Relaxed crystal structures

Sc2SnI2 (R-3m), relaxed in r2SCAN+rVV10:
{"group": "R-3m", "cell": {"a": 4.125, "c": 31.124}, "sites": [["Sc", "6c", 0, 0, 0.3855], ["Sn", "3a", 0, 0, 0], ["I", "6c", 0, 0, 0.2223]]}

Sc2NCl2 (R-3m), relaxed in r2SCAN+rVV10:
{"group": "R-3m", "cell": {"a": 3.344, "c": 26.372}, "sites": [["Sc", "6c", 0, 0, 0.3782], ["N", "3a", 0, 0, 0], ["Cl", "6c", 0, 0, 0.225]]}

Nb2CCl2 (R-3m), relaxed in r2SCAN+rVV10:
{"group": "R-3m", "cell": {"a": 3.327, "c": 26.242}, "sites": [["Nb", "6c", 0, 0, 0.3738], ["C", "3a", 0, 0, 0], ["Cl", "6c", 0, 0, 0.2249]]}

Nb2CCl2 (R-3m), relaxed in r2SCAN+rVV10:
{"group": "R-3m", "cell": {"a": 3.15, "c": 27.827}, "sites": [["Nb", "6c", 0, 0, 0.3799], ["C", "3a", 0, 0, 0], ["Cl", "6c", 0, 0, 0.1108]]}

Nb2CS2 (R-3m), relaxed in r2SCAN+rVV10:
{"group": "R-3m", "cell": {"a": 3.23, "c": 26.39}, "sites": [["Nb", "6c", 0, 0, 0.3803], ["C", "3a", 0, 0, 0], ["S", "6c", 0, 0, 0.1093]]}

Nb2CS2 (R-3m), relaxed in r2SCAN:
{"group": "R-3m", "cell": {"a": 3.291, "c": 26.532}, "sites": [["Nb", "6c", 0, 0, 0.3782], ["C", "3a", 0, 0, 0], ["S", "6c", 0, 0, 0.2276]]}

Nb2CSe2 (R-3m), relaxed in r2SCAN+rVV10:
{"group": "R-3m", "cell": {"a": 3.326, "c": 27.406}, "sites": [["Nb", "6c", 0, 0, 0.3757], ["C", "3a", 0, 0, 0], ["Se", "6c", 0, 0, 0.2259]]}

Nb2NSe2 (R-3m), relaxed in r2SCAN+rVV10:
{"group": "R-3m", "cell": {"a": 3.361, "c": 26.618}, "sites": [["Nb", "6c", 0, 0, 0.3746], ["N", "3a", 0, 0, 0], ["Se", "6c", 0, 0, 0.2266]]}

Zr2NCl2 (R-3m), relaxed in r2SCAN+rVV10:
{"group": "R-3m", "cell": {"a": 3.42, "c": 26.469}, "sites": [["Zr", "6c", 0, 0, 0.3757], ["N", "3a", 0, 0, 0], ["Cl", "6c", 0, 0, 0.2241]]}

Ta2CS2 (R-3m), relaxed in r2SCAN+rVV10:
{"group": "R-3m", "cell": {"a": 3.276, "c": 25.737}, "sites": [["Ta", "6c", 0, 0, 0.3792], ["C", "3a", 0, 0, 0], ["S", "6c", 0, 0, 0.2251]]}

Zr2NSe2 (R-3m), relaxed in r2SCAN:
{"group": "R-3m", "cell": {"a": 3.496, "c": 27.757}, "sites": [["Zr", "6c", 0, 0, 0.3788], ["N", "3a", 0, 0, 0], ["Se", "6c", 0, 0, 0.226]]}

Zr2PSe2 (R-3m), relaxed in r2SCAN+rVV10:
{"group": "R-3m", "cell": {"a": 3.736, "c": 27.797}, "sites": [["Zr", "6c", 0, 0, 0.3882], ["P", "3a", 0, 0, 0], ["Se", "6c", 0, 0, 0.2206]]}
